Relaxed structures from a DFT study of the reaction Hf-O + NH3 → Hf-NH2 + H-O of one molecule with one Hf-O bond in amorphous HfO2

They can include metastable forms, forms that only their symmetry keeps from distorting, and reference structures, such as a clean host or a free molecule. Many lattices were held, and may come from another functional. Learned potentials proposed many of the starting structures, and made any amorphous part.

A cell of the film with the gas or its products, at a minimum along the reaction's path (3 H, 36 Hf, 1 N and 72 O atoms), relaxed in r2SCAN+rVV10:
112
Lattice="10.9357 -0.0286 -0.0295 -0.025 11.1974 -0.152 -0.031 -0.1551 10.9693" pbc="T T T"
Hf 2.06 6.008 -0.064
Hf 10.413 8.184 0.041
O 3.441 8.955 -0.034
O 10.226 0.761 0.232
H 7.566 3.455 0.198
O 4.251 6.186 0.164
O 7.627 0.629 0.395
H 8.174 2.054 0.481
N 8.451 3.077 0.582
Hf 8.446 5.751 0.556
O 10.291 5.03 1.016
Hf 5.066 8.052 0.999
O 2.182 0.123 1.075
O 1.185 7.378 1.129
O 2.609 4.411 1.222
O 6.619 6.616 1.246
O 4.09 2.33 1.333
Hf 4.656 4.319 1.279
O 5.454 10.264 1.337
Hf 5.8 1.11 1.402
O 9.291 7.276 1.528
Hf 2.002 9.248 1.483
Hf 2.12 2.138 1.585
H 8.362 3.122 1.595
Hf 9.059 10.876 1.558
O 0.212 2.933 1.841
O 10.729 9.416 1.903
O 6.283 3.058 2.007
O 3.443 7.976 2.272
O 8.171 5.143 2.692
O 8.157 9.41 2.684
O 7.582 0.695 2.82
Hf 10.297 4.374 2.975
O 5.69 8.355 3.006
O 5.117 5.146 3.104
Hf 6.373 10.229 3.325
O 10.028 0.329 3.414
O 5.118 0.696 3.352
Hf 6.676 6.623 3.427
Hf 9.663 8.07 3.366
O 1.941 1.515 3.496
O 2.269 9.824 3.48
Hf 7.075 3.642 3.712
O 9.001 3.001 3.765
O 10.651 6.279 3.869
Hf 0.81 11.035 4.2
Hf 3.696 8.361 4.311
O 0.836 4.099 4.369
O 8.122 7.425 4.5
O 2.758 6.489 4.57
O 10.673 9.223 4.671
Hf 8.731 1.177 4.831
O 4.132 3.117 4.808
O 6.633 5.074 5.048
O 5.283 7.094 5.03
O 6.854 2.251 5.09
Hf 4.268 5.205 5.147
O 7.146 10.963 5.082
Hf 5.014 1.339 5.193
O 4.858 10.027 5.162
O 0.194 1.584 5.29
Hf 2.001 2.637 5.262
Hf 1.009 5.902 5.46
O 3.082 0.859 5.737
O 2.705 8.715 6.021
O 2.549 4.537 6.182
O 9.399 10.999 6.166
O 1.061 10.732 6.42
O 9.106 2.38 6.561
O 0.158 7.37 6.608
Hf 6.725 6.343 6.708
Hf 10.496 9.332 6.715
Hf 6.377 10.159 6.783
Hf 3.118 10.426 6.805
O 4.84 5.61 7.024
O 7.029 8.299 7.03
O 5.394 0.89 7.24
Hf 10.716 1.243 7.247
O 8.503 5.472 7.206
O 1.5 2.342 7.331
O 0.326 4.966 7.273
O 4.733 9.626 7.893
O 6.422 3.866 7.995
Hf 8.394 3.505 8.082
O 9.418 8.326 8.112
Hf 2.014 4.117 8.194
Hf 10.117 6.348 8.211
O 7.436 10.359 8.487
O 10.559 10.838 8.495
O 3.884 3.358 8.552
O 6.474 6.528 8.81
O 2.678 10.816 8.823
Hf 5.512 2.19 8.852
O 9.975 2.12 8.998
O 2.945 5.78 8.997
O 7.51 1.861 9.062
Hf 4.932 5.235 9.084
Hf 7.573 8.345 9.17
O 9.2 4.531 9.643
Hf 8.745 0.322 9.69
O 0.447 6.813 9.726
Hf 4.423 10.09 9.823
O 1.026 4.338 9.933
O 8.785 6.94 10.041
Hf 1.09 0.028 10.215
O 5.9 8.702 10.236
O 5.109 0.773 10.316
O 5.629 3.824 10.481
O 1.418 1.991 10.601
O 0.878 9.358 10.585
O 8.863 9.503 10.626
Hf 10.581 3.118 10.786

A cell of the film with the gas or its products, at a minimum along the reaction's path (3 H, 36 Hf, 1 N and 72 O atoms), relaxed in r2SCAN+rVV10:
112
Lattice="10.9357 -0.0286 -0.0295 -0.025 11.1974 -0.152 -0.031 -0.1551 10.9693" pbc="T T T"
Hf 2.059 6.019 -0.081
O 3.434 8.947 -0.037
O 4.234 6.2 0.15
Hf 10.396 8.154 0.066
O 10.221 0.755 0.253
O 7.623 0.618 0.414
Hf 8.456 5.679 0.543
N 8.386 3.241 0.564
O 10.351 5.061 0.988
Hf 5.064 8.037 0.988
O 2.188 0.116 1.072
H 7.456 3.358 1.098
O 1.189 7.37 1.132
H 8.72 2.475 1.166
O 2.596 4.412 1.198
O 6.611 6.568 1.221
Hf 4.634 4.336 1.257
O 5.443 10.266 1.333
Hf 5.819 1.092 1.386
O 4.1 2.337 1.352
O 9.265 7.248 1.546
Hf 1.998 9.24 1.484
Hf 2.128 2.124 1.582
Hf 9.044 10.862 1.562
O 0.209 2.931 1.815
O 10.716 9.392 1.915
O 6.308 3.088 1.973
O 3.446 7.976 2.269
O 8.191 5.125 2.69
O 8.147 9.408 2.701
O 7.584 0.703 2.833
Hf 10.305 4.372 2.953
O 5.703 8.342 2.984
O 5.083 5.162 3.081
O 5.134 0.711 3.348
Hf 6.361 10.224 3.334
O 10.03 0.315 3.413
Hf 6.676 6.599 3.395
Hf 9.646 8.057 3.371
O 1.927 1.503 3.489
O 2.265 9.816 3.481
Hf 7.127 3.614 3.709
O 9.037 2.989 3.782
O 10.646 6.27 3.868
Hf 0.803 11.013 4.207
Hf 3.701 8.355 4.306
O 0.837 4.09 4.351
O 8.104 7.396 4.508
O 2.754 6.492 4.566
O 10.665 9.209 4.68
Hf 8.744 1.156 4.834
O 4.121 3.109 4.791
O 6.634 5.052 5.011
O 5.289 7.083 5.01
O 6.863 2.244 5.096
Hf 4.267 5.197 5.119
O 4.873 10.02 5.144
O 7.158 10.951 5.082
Hf 5.013 1.347 5.19
Hf 1.989 2.624 5.25
O 0.19 1.565 5.298
Hf 1.004 5.9 5.45
O 3.082 0.85 5.731
O 2.719 8.714 6.019
O 2.547 4.532 6.156
O 9.402 10.988 6.174
O 1.06 10.72 6.431
O 9.107 2.361 6.567
O 0.17 7.365 6.614
Hf 6.733 6.356 6.663
Hf 10.494 9.319 6.726
Hf 6.386 10.169 6.788
Hf 3.116 10.424 6.809
O 4.856 5.599 6.992
O 7.027 8.308 7.02
O 5.403 0.898 7.236
O 8.503 5.466 7.172
Hf 10.715 1.23 7.263
O 1.495 2.338 7.326
O 0.323 4.958 7.257
O 4.735 9.638 7.894
O 6.429 3.858 7.988
Hf 8.398 3.516 8.051
O 9.407 8.306 8.108
Hf 2.027 4.123 8.156
Hf 10.113 6.333 8.214
O 3.887 3.356 8.499
O 7.44 10.36 8.495
O 10.552 10.828 8.507
O 6.477 6.529 8.775
O 2.668 10.802 8.829
Hf 5.501 2.199 8.852
O 9.967 2.113 9.016
O 2.95 5.785 8.971
O 7.51 1.892 9.107
Hf 4.934 5.24 9.052
Hf 7.573 8.332 9.168
O 9.252 4.542 9.587
Hf 8.729 0.32 9.731
O 0.445 6.809 9.725
Hf 4.418 10.088 9.827
O 1.053 4.332 9.906
O 8.774 6.917 10.048
Hf 1.078 0.011 10.222
O 5.895 8.693 10.231
O 5.103 0.774 10.313
O 5.571 3.824 10.453
O 1.421 1.982 10.596
O 0.855 9.348 10.603
O 8.86 9.485 10.636
H 7.977 2.634 10.682
Hf 10.628 3.152 10.759

A cell of the film with the gas or its products, at a minimum along the reaction's path (3 H, 36 Hf, 1 N and 72 O atoms), relaxed in r2SCAN+rVV10:
112
Lattice="10.9357 -0.0286 -0.0295 -0.025 11.1974 -0.152 -0.031 -0.1551 10.9693" pbc="T T T"
Hf 2.225 6.073 -0.014
H 7.725 2.413 0.125
O 3.403 8.962 0.062
O 4.335 6.287 0.211
Hf 10.407 8.052 0.2
O 10.187 0.901 0.31
O 7.655 0.471 0.53
Hf 8.107 5.71 0.678
O 9.231 4.086 1.081
O 2.162 0.158 1.164
O 4.221 2.422 1.242
O 2.811 4.489 1.225
O 1.255 7.313 1.219
Hf 5.06 8.171 1.16
Hf 4.828 4.426 1.345
Hf 5.9 1.133 1.4
O 5.469 10.271 1.373
O 6.664 6.908 1.514
Hf 2.223 2.274 1.56
Hf 1.987 9.245 1.569
Hf 9.108 10.821 1.619
O 9.564 6.857 1.694
O 0.498 3.442 1.77
O 6.441 3.083 1.99
O 10.703 9.27 2.018
O 3.43 7.981 2.392
O 8.16 9.33 2.747
O 7.695 0.683 2.938
O 8.06 5.27 2.911
Hf 10.188 4.481 2.98
O 5.119 5.175 3.176
O 5.626 8.461 3.21
O 5.173 0.747 3.316
O 10.156 0.289 3.457
O 1.885 1.676 3.451
Hf 9.677 8.038 3.478
O 2.307 9.859 3.536
Hf 6.418 10.282 3.452
Hf 6.654 6.702 3.598
Hf 7.111 3.637 3.771
O 9.051 3.058 3.854
O 10.632 6.283 4.04
Hf 3.728 8.428 4.425
Hf 0.936 11.054 4.351
O 0.741 4.132 4.473
O 2.785 6.527 4.741
O 8.108 7.439 4.723
Hf 8.836 1.159 4.802
O 4.061 3.137 4.819
O 10.711 9.214 4.764
Hf 4.901 1.349 5.149
O 6.786 2.216 5.131
O 6.596 5.07 5.135
O 5.279 7.135 5.177
O 4.909 10.18 5.205
O 7.266 10.948 5.164
Hf 1.939 2.704 5.268
Hf 4.305 5.217 5.268
O 0.174 1.603 5.366
O 2.892 0.785 5.559
Hf 1.032 5.889 5.585
O 2.786 8.842 6.13
O 9.445 11.015 6.241
O 2.608 4.51 6.307
O 9.114 2.434 6.58
O 1.057 10.739 6.577
Hf 6.826 6.507 6.692
O 0.203 7.372 6.719
Hf 10.494 9.321 6.816
Hf 3.162 10.563 6.914
Hf 6.486 10.368 6.962
H 7.847 1.581 7.105
O 4.98 5.577 7.114
O 7.081 8.48 7.089
O 4.95 0.924 7.229
O 8.535 5.454 7.241
Hf 10.736 1.238 7.323
O 1.567 2.322 7.418
O 0.434 4.958 7.426
O 7.385 1.154 7.875
O 4.789 9.717 7.958
Hf 8.456 3.584 8.149
O 6.465 3.785 8.215
O 9.427 8.277 8.221
Hf 2.115 4.079 8.337
Hf 10.169 6.315 8.334
O 10.493 10.872 8.622
O 6.584 6.601 8.745
Hf 5.563 2.053 8.825
O 7.361 10.3 8.826
O 2.666 10.788 8.941
O 9.878 2.123 9.005
O 4.049 3.377 9.025
O 3.049 5.783 9.015
Hf 5.077 5.325 9.164
Hf 7.613 8.347 9.305
O 9.469 4.57 9.564
Hf 8.67 0.433 9.784
O 0.493 6.818 9.821
Hf 4.449 10.042 9.896
N 7.446 2.434 10.117
O 1.12 4.362 10.084
O 8.744 6.871 10.233
Hf 1.081 -0.014 10.326
O 5.165 0.721 10.321
H 7.117 3.414 10.272
O 5.849 8.588 10.295
O 1.424 1.979 10.614
O 0.814 9.337 10.735
Hf 10.583 3.122 10.766
O 6.282 4.661 10.841
O 8.941 9.428 10.787

A cell of the film after the reaction (3 H, 36 Hf, 1 N and 72 O atoms), relaxed in r2SCAN+rVV10:
112
Lattice="10.9357 -0.0286 -0.0295 -0.025 11.1974 -0.152 -0.031 -0.1551 10.9693" pbc="T T T"
Hf 2.267 6.056 -0.053
O 3.427 8.894 0.023
H 7.553 2.429 0.23
O 4.379 6.263 0.184
Hf 10.428 8.007 0.179
O 10.237 0.826 0.342
O 7.662 0.366 0.556
Hf 8.099 5.685 0.631
O 9.258 4.083 1.01
O 2.228 0.12 1.122
Hf 5.094 8.152 1.139
O 4.243 2.394 1.202
O 2.84 4.462 1.173
O 1.28 7.274 1.191
Hf 4.859 4.395 1.319
Hf 5.905 1.085 1.375
O 5.442 10.25 1.389
Hf 2.244 2.257 1.512
O 6.695 6.899 1.49
Hf 2.019 9.204 1.538
Hf 9.138 10.778 1.639
O 0.517 3.429 1.716
O 9.575 6.824 1.675
O 6.453 3.034 1.996
O 10.729 9.229 2.004
O 3.462 7.94 2.36
O 8.18 9.292 2.739
Hf 10.206 4.46 2.928
O 8.064 5.215 2.873
O 7.743 0.662 2.958
O 5.126 5.166 3.144
O 5.657 8.437 3.192
O 5.228 0.75 3.314
O 1.932 1.666 3.403
O 10.201 0.249 3.453
Hf 9.7 8.001 3.461
O 2.354 9.825 3.499
Hf 6.449 10.264 3.452
Hf 6.678 6.663 3.567
O 9.085 3.022 3.808
Hf 7.149 3.583 3.761
O 10.654 6.251 4.007
Hf 0.978 10.995 4.337
O 0.761 4.106 4.431
Hf 3.763 8.395 4.389
O 2.813 6.507 4.711
O 8.129 7.396 4.703
O 10.738 9.182 4.747
Hf 8.908 1.13 4.811
O 4.094 3.115 4.79
Hf 4.892 1.323 5.135
O 6.618 5.035 5.1
O 6.83 2.201 5.207
Hf 1.957 2.682 5.216
Hf 4.336 5.195 5.24
O 5.312 7.109 5.154
O 4.952 10.166 5.176
O 7.325 10.916 5.154
O 0.249 1.539 5.333
O 2.919 0.747 5.518
Hf 1.057 5.866 5.551
O 2.834 8.815 6.098
O 9.496 11.004 6.236
O 2.634 4.491 6.262
O 9.314 2.484 6.483
O 1.101 10.699 6.555
Hf 6.851 6.506 6.656
O 0.229 7.348 6.687
H 7.196 1.722 6.768
Hf 10.53 9.295 6.803
Hf 6.517 10.371 6.935
Hf 3.198 10.534 6.89
O 5.027 5.537 7.086
O 7.103 8.485 7.059
O 4.947 0.897 7.219
O 8.554 5.434 7.154
Hf 10.787 1.216 7.31
O 1.612 2.305 7.389
O 0.471 4.945 7.389
O 7.328 1.382 7.699
O 4.828 9.692 7.94
Hf 8.491 3.527 7.969
O 9.45 8.246 8.186
O 6.514 3.794 8.269
Hf 2.164 4.072 8.289
Hf 10.181 6.275 8.299
O 10.557 10.844 8.609
O 6.61 6.619 8.715
O 7.464 10.366 8.731
Hf 5.585 2.037 8.836
O 2.684 10.743 8.908
O 9.857 2.071 8.986
O 4.075 3.364 8.992
O 3.095 5.77 8.984
Hf 5.138 5.306 9.147
Hf 7.653 8.37 9.271
O 9.475 4.504 9.445
O 0.504 6.782 9.789
Hf 8.752 0.4 9.853
Hf 4.447 10.009 9.869
O 1.154 4.346 10.036
H 7.46 3.261 10.052
N 7.444 2.245 10.181
O 8.758 6.841 10.193
Hf 1.12 -0.059 10.308
O 5.166 0.674 10.306
O 5.912 8.627 10.288
O 1.422 1.944 10.571
Hf 10.612 3.127 10.698
O 0.839 9.294 10.721
O 8.976 9.395 10.749
O 6.317 4.616 10.836

A cell of the film after the gas was taken out (36 Hf and 72 O atoms), relaxed in r2SCAN+rVV10:
108
Lattice="10.9357 -0.0286 -0.0295 -0.025 11.1974 -0.152 -0.031 -0.1551 10.9693" pbc="T T T"
Hf 2.042 5.99 -0.066
Hf 10.392 8.169 0.041
O 3.461 9.01 -0.021
O 4.22 6.219 0.148
O 10.246 0.828 0.214
O 7.702 0.736 0.405
Hf 8.344 5.702 0.602
O 10.191 4.926 1.04
Hf 5.068 8.078 1.01
O 2.182 0.132 1.078
O 1.182 7.365 1.117
O 2.621 4.405 1.177
Hf 4.691 4.354 1.248
O 6.548 6.57 1.276
O 5.532 10.292 1.324
Hf 5.914 1.188 1.379
O 4.158 2.381 1.425
O 9.281 7.268 1.516
Hf 1.994 9.256 1.475
Hf 2.174 2.138 1.583
Hf 9.079 10.938 1.559
O 6.489 3.158 1.788
O 0.253 2.912 1.863
O 10.735 9.423 1.886
O 3.444 7.984 2.266
O 8.188 5.187 2.736
O 8.18 9.454 2.678
O 7.606 0.734 2.837
Hf 10.297 4.359 2.994
O 5.703 8.365 3.012
O 5.182 5.055 3.133
O 5.165 0.744 3.323
Hf 9.675 8.091 3.338
Hf 6.384 10.251 3.304
O 10.045 0.358 3.415
O 1.954 1.53 3.488
Hf 6.691 6.632 3.476
O 2.271 9.827 3.468
Hf 7.092 3.638 3.622
O 9.017 3.019 3.79
O 10.664 6.285 3.856
Hf 0.833 11.064 4.197
Hf 3.713 8.371 4.306
O 0.876 4.111 4.351
O 2.796 6.477 4.545
O 8.146 7.469 4.497
O 10.673 9.26 4.649
Hf 8.72 1.208 4.836
O 4.129 3.101 4.834
O 5.296 7.07 5.026
O 6.841 2.285 5.051
O 6.71 5.064 5.062
Hf 4.288 5.181 5.147
O 4.87 10.022 5.135
O 7.116 11.002 5.098
Hf 5.036 1.321 5.187
O 0.188 1.607 5.293
Hf 2.019 2.638 5.263
Hf 1.047 5.911 5.417
O 3.07 0.838 5.69
O 2.727 8.729 6.013
O 2.553 4.543 6.185
O 9.381 11.02 6.164
O 1.068 10.748 6.422
O 9.075 2.401 6.592
O 0.194 7.427 6.554
Hf 10.493 9.389 6.685
Hf 6.747 6.267 6.759
Hf 6.383 10.12 6.791
Hf 3.14 10.444 6.806
O 4.838 5.623 7.022
O 7.029 8.238 7.045
O 5.312 0.833 7.24
Hf 10.689 1.27 7.246
O 0.338 5.009 7.227
O 1.488 2.334 7.326
O 8.548 5.448 7.427
O 4.737 9.592 7.89
O 6.397 3.862 7.976
Hf 10.212 6.468 8.121
O 9.434 8.375 8.101
Hf 8.346 3.458 8.187
Hf 1.965 4.099 8.187
O 3.838 3.352 8.445
O 7.424 10.307 8.503
O 10.56 10.875 8.495
Hf 5.457 2.195 8.836
O 2.709 10.832 8.828
O 7.441 1.746 8.921
O 6.449 6.498 8.852
O 9.96 2.153 9.001
O 2.888 5.751 8.998
Hf 4.876 5.234 9.07
Hf 7.586 8.293 9.182
Hf 8.708 0.336 9.7
O 0.463 6.83 9.703
Hf 4.469 10.105 9.822
O 0.888 4.336 9.918
O 8.824 6.824 10.008
O 8.706 4.053 10.145
Hf 1.107 0.03 10.202
O 5.918 8.683 10.236
O 5.12 0.798 10.332
O 5.467 3.79 10.402
O 1.459 2.002 10.59
O 0.864 9.364 10.582
O 8.861 9.49 10.632
Hf 10.575 3.053 10.84

A cell of the film after the reaction (3 H, 36 Hf, 1 N and 72 O atoms), relaxed in r2SCAN+rVV10:
112
Lattice="10.9357 -0.0286 -0.0295 -0.025 11.1974 -0.152 -0.031 -0.1551 10.9693" pbc="T T T"
O 4.327 6.263 0.051
Hf 10.428 8.175 0.132
O 3.604 9.06 0.175
O 10.384 0.883 0.312
O 7.894 0.927 0.446
Hf 8.357 5.631 0.594
Hf 5.141 7.931 0.951
O 5.777 10.502 1.146
O 9.412 4.035 1.159
Hf 4.846 4.428 1.249
O 2.818 4.548 1.211
O 1.309 7.323 1.196
O 2.144 0.118 1.26
O 6.559 6.364 1.265
Hf 6.102 1.336 1.381
O 4.272 2.451 1.429
O 9.549 6.92 1.573
Hf 2.061 9.224 1.644
Hf 9.115 10.927 1.604
Hf 2.302 2.174 1.66
O 0.599 3.279 1.884
O 6.609 3.288 1.857
O 10.695 9.335 1.956
H 4.428 10.338 2.027
O 3.484 7.55 2.397
H 2.922 6.76 2.466
O 8.18 9.394 2.635
O 5.809 8.344 2.845
N 3.858 10.041 2.827
O 7.682 0.735 2.864
O 8.198 5.257 2.944
Hf 10.272 4.382 3.054
O 5.125 5.103 3.174
H 3.466 10.92 3.166
O 5.328 0.93 3.346
Hf 6.358 10.282 3.279
Hf 9.641 8.054 3.425
O 10.08 0.318 3.48
Hf 6.661 6.61 3.49
O 1.983 1.436 3.556
Hf 7.171 3.646 3.729
O 1.812 9.311 3.734
O 9.092 3.012 3.886
O 10.673 6.273 3.969
Hf 0.798 10.954 4.289
Hf 3.736 8.477 4.417
O 0.795 4.049 4.504
O 8.081 7.458 4.571
O 2.754 6.502 4.675
O 10.385 9.283 4.817
Hf 8.789 1.187 4.926
O 4.124 3.108 4.886
O 5.293 7.145 5.011
O 7.247 10.935 5.034
O 6.625 5.061 5.099
Hf 5.085 1.371 5.239
O 6.941 2.276 5.171
Hf 4.276 5.21 5.184
Hf 2.023 2.596 5.32
O 4.98 10.101 5.287
O 0.214 1.507 5.381
Hf 1.026 5.871 5.548
O 3.138 0.798 5.763
O 2.913 8.743 6.207
O 2.565 4.509 6.256
O 9.308 11.038 6.447
O 1.097 10.652 6.488
O 9.222 2.428 6.622
Hf 6.802 6.402 6.684
O 0.203 7.373 6.701
Hf 10.496 9.329 6.83
Hf 6.547 10.248 6.83
O 4.885 5.698 7.012
Hf 3.255 10.467 6.966
O 7.177 8.368 7.051
O 8.563 5.53 7.241
O 5.472 0.934 7.265
Hf 10.774 1.217 7.341
O 1.58 2.283 7.388
O 0.348 4.938 7.389
O 6.496 3.928 7.959
O 4.916 9.724 8.027
Hf 8.462 3.542 8.107
Hf 2.035 4.062 8.26
Hf 10.158 6.336 8.3
O 9.526 8.332 8.295
O 3.942 3.387 8.513
O 10.686 10.844 8.629
O 7.451 10.376 8.661
O 6.518 6.579 8.768
Hf 5.606 2.269 8.855
O 7.597 1.872 8.985
Hf 4.969 5.274 9.016
O 2.945 5.767 8.965
O 2.844 10.819 8.999
O 10.058 2.126 9.059
Hf 7.635 8.345 9.189
Hf 8.825 0.38 9.748
O 9.24 4.506 9.728
O 0.455 6.778 9.841
Hf 4.662 10.18 9.987
O 1.052 4.305 10.064
O 8.759 6.932 10.162
Hf 1.216 -0.021 10.342
O 5.252 0.912 10.346
O 5.995 8.606 10.328
O 5.691 3.897 10.403
O 1.625 1.961 10.681
O 0.977 9.302 10.717
O 8.948 9.562 10.719
Hf 10.683 2.973 10.856
Hf 2.118 5.864 10.877

A cell of the film with the gas or its products, at a minimum along the reaction's path (3 H, 36 Hf, 1 N and 72 O atoms), relaxed in r2SCAN+rVV10:
112
Lattice="10.9357 -0.0286 -0.0295 -0.025 11.1974 -0.152 -0.031 -0.1551 10.9693" pbc="T T T"
O 3.437 9.029 -0.052
O 4.343 6.332 0.016
Hf 10.369 8.118 0.068
O 10.283 0.847 0.241
O 7.728 0.711 0.415
Hf 8.12 5.593 0.48
O 2.888 4.404 0.833
O 1.291 7.471 0.916
O 2.249 0.148 1.011
Hf 5.054 8.147 1.008
O 9.326 4.088 1.054
Hf 4.865 4.409 1.204
O 4.259 2.405 1.278
O 6.631 6.816 1.332
O 5.542 10.281 1.282
Hf 5.956 1.164 1.362
Hf 1.991 9.307 1.442
Hf 2.268 2.157 1.487
Hf 9.084 10.871 1.543
O 9.606 6.853 1.558
O 0.505 3.179 1.729
O 6.475 3.115 1.911
O 10.694 9.291 1.916
H 1.866 4.937 1.969
H 1.083 6.396 1.982
O 3.386 7.964 2.252
N 1.244 5.531 2.529
O 8.139 9.327 2.588
O 7.637 0.671 2.83
O 8.057 5.274 2.794
Hf 10.277 4.481 2.93
O 4.946 5.233 3.026
O 5.584 8.409 3.053
O 5.158 0.704 3.266
H 1.854 5.884 3.274
Hf 6.392 10.222 3.3
O 10.061 0.266 3.402
O 1.927 1.554 3.414
Hf 6.574 6.634 3.439
Hf 9.59 7.969 3.369
O 2.271 9.835 3.449
Hf 7.214 3.612 3.661
O 9.093 2.997 3.803
O 10.423 6.24 4.173
Hf 0.816 10.975 4.223
Hf 3.675 8.349 4.303
O 0.65 4.022 4.562
O 7.979 7.471 4.561
O 4.069 3.109 4.74
O 2.694 6.461 4.687
O 10.64 9.133 4.661
Hf 8.763 1.154 4.811
O 6.837 2.224 5.048
O 6.527 5.025 4.976
O 5.215 7.09 5.046
O 7.185 10.933 5.041
Hf 4.975 1.35 5.087
O 4.853 10.057 5.143
Hf 1.947 2.615 5.218
Hf 4.247 5.17 5.169
O 0.182 1.512 5.289
O 3.039 0.815 5.649
Hf 0.929 5.792 5.614
O 2.714 8.723 6.014
O 9.399 10.948 6.161
O 2.57 4.44 6.273
O 1.048 10.669 6.419
O 9.094 2.325 6.569
Hf 6.783 6.395 6.581
O 0.164 7.317 6.71
Hf 10.483 9.266 6.717
Hf 6.408 10.171 6.745
Hf 3.137 10.43 6.774
O 4.925 5.571 7.001
O 7.065 8.35 6.974
O 5.343 0.912 7.144
O 8.487 5.41 7.129
Hf 10.71 1.184 7.238
O 1.531 2.255 7.346
O 0.338 4.881 7.414
O 4.761 9.665 7.865
Hf 8.396 3.482 8.069
O 6.401 3.825 8.064
O 9.394 8.276 8.134
Hf 2.053 3.975 8.284
Hf 10.064 6.278 8.275
O 7.429 10.393 8.485
O 10.555 10.81 8.496
Hf 5.541 2.09 8.729
O 6.54 6.595 8.666
O 2.983 5.759 8.847
O 2.706 10.822 8.796
O 3.984 3.374 8.925
O 9.975 2.085 8.983
O 7.512 1.856 9.057
Hf 5.054 5.296 9.051
Hf 7.576 8.367 9.151
O 9.251 4.51 9.585
Hf 8.748 0.347 9.719
O 0.434 6.839 9.688
Hf 4.459 10.122 9.8
O 1.013 4.392 10.002
O 8.701 6.906 10.119
Hf 1.113 0.021 10.166
O 5.879 8.693 10.185
O 5.197 0.791 10.28
O 1.513 1.99 10.495
O 0.787 9.405 10.614
O 8.87 9.506 10.639
Hf 10.618 3.044 10.749
O 6.266 4.485 10.676
Hf 2.187 5.948 10.699

A cell of the film with the gas or its products, at a minimum along the reaction's path (3 H, 36 Hf, 1 N and 72 O atoms), relaxed in r2SCAN+rVV10:
112
Lattice="10.9357 -0.0286 -0.0295 -0.025 11.1974 -0.152 -0.031 -0.1551 10.9693" pbc="T T T"
Hf 10.75 3.28 -0.054
Hf 2.227 5.934 0.032
O 3.515 9.044 0.011
Hf 10.329 8.218 0.061
O 4.346 6.226 0.216
O 10.331 0.74 0.285
O 7.778 0.748 0.481
Hf 8.141 5.583 0.538
O 1.327 7.48 0.961
O 2.26 0.104 1.095
O 9.127 3.883 1.072
Hf 5.113 8.144 1.078
O 2.88 4.338 1.227
O 4.295 2.341 1.258
Hf 4.901 4.348 1.321
N 0.487 5.197 1.345
Hf 5.994 1.149 1.412
O 6.663 6.8 1.415
O 5.611 10.272 1.356
H 0.131 6.132 1.52
O 9.473 7.017 1.513
Hf 2.034 9.271 1.475
Hf 2.298 2.112 1.613
Hf 9.129 10.937 1.612
O 0.382 2.826 1.925
O 10.721 9.352 1.885
O 6.469 3.08 2.013
H 1.298 5.061 1.963
O 3.457 7.981 2.291
O 8.191 9.371 2.624
O 7.669 0.694 2.91
Hf 10.224 4.297 2.917
O 8.126 5.24 2.863
O 5.132 5.158 3.142
O 5.642 8.404 3.134
O 5.19 0.694 3.334
Hf 6.45 10.226 3.344
Hf 9.672 8.024 3.353
O 10.094 0.315 3.481
O 2.042 1.487 3.541
Hf 6.683 6.653 3.519
O 2.286 9.803 3.509
Hf 7.163 3.629 3.763
O 9.045 2.979 3.92
O 10.633 6.236 3.884
Hf 3.705 8.364 4.33
Hf 0.869 11.033 4.262
O 0.809 4.073 4.395
O 2.783 6.468 4.569
O 8.127 7.496 4.556
O 10.672 9.22 4.661
O 4.151 3.103 4.807
Hf 8.767 1.167 4.898
O 6.862 2.218 5.145
O 6.609 5.054 5.105
O 5.291 7.107 5.134
O 7.211 10.915 5.109
Hf 5.015 1.315 5.166
Hf 4.303 5.182 5.181
O 4.853 10.076 5.229
Hf 2.012 2.641 5.276
O 0.234 1.581 5.36
Hf 1.02 5.867 5.428
O 3.097 0.86 5.801
O 2.721 8.678 6.059
O 2.596 4.512 6.187
O 9.434 11.018 6.234
O 1.093 10.699 6.45
O 0.047 7.354 6.519
O 9.139 2.386 6.678
Hf 6.708 6.395 6.705
Hf 10.501 9.356 6.72
Hf 6.446 10.156 6.811
Hf 3.172 10.393 6.822
O 7.2 8.34 7.035
O 4.871 5.546 7.081
O 5.433 0.899 7.228
O 8.483 5.448 7.205
Hf 10.775 1.278 7.325
O 0.433 5.027 7.324
O 1.571 2.371 7.399
O 4.803 9.603 7.903
Hf 10.048 6.354 8.065
Hf 8.454 3.498 8.216
O 6.456 3.867 8.157
Hf 2.161 4.152 8.225
O 9.577 8.36 8.271
O 7.485 10.421 8.524
O 10.617 10.887 8.532
O 6.479 6.641 8.743
Hf 5.582 2.111 8.79
O 2.763 10.829 8.838
O 4.017 3.405 8.961
O 3.026 5.831 9.049
O 7.55 1.887 9.14
O 10.024 2.142 9.114
Hf 5.055 5.306 9.18
Hf 7.615 8.392 9.205
O 9.377 4.592 9.664
Hf 8.803 0.383 9.783
O 0.314 6.598 9.8
Hf 4.506 10.113 9.83
O 1.157 4.277 9.918
H -0.028 5.709 10.072
O 8.674 6.92 10.116
Hf 1.158 0.021 10.238
O 5.264 0.768 10.309
O 5.942 8.701 10.255
O 0.862 9.337 10.545
O 1.537 1.965 10.667
O 8.863 9.535 10.675
O 6.285 4.474 10.76
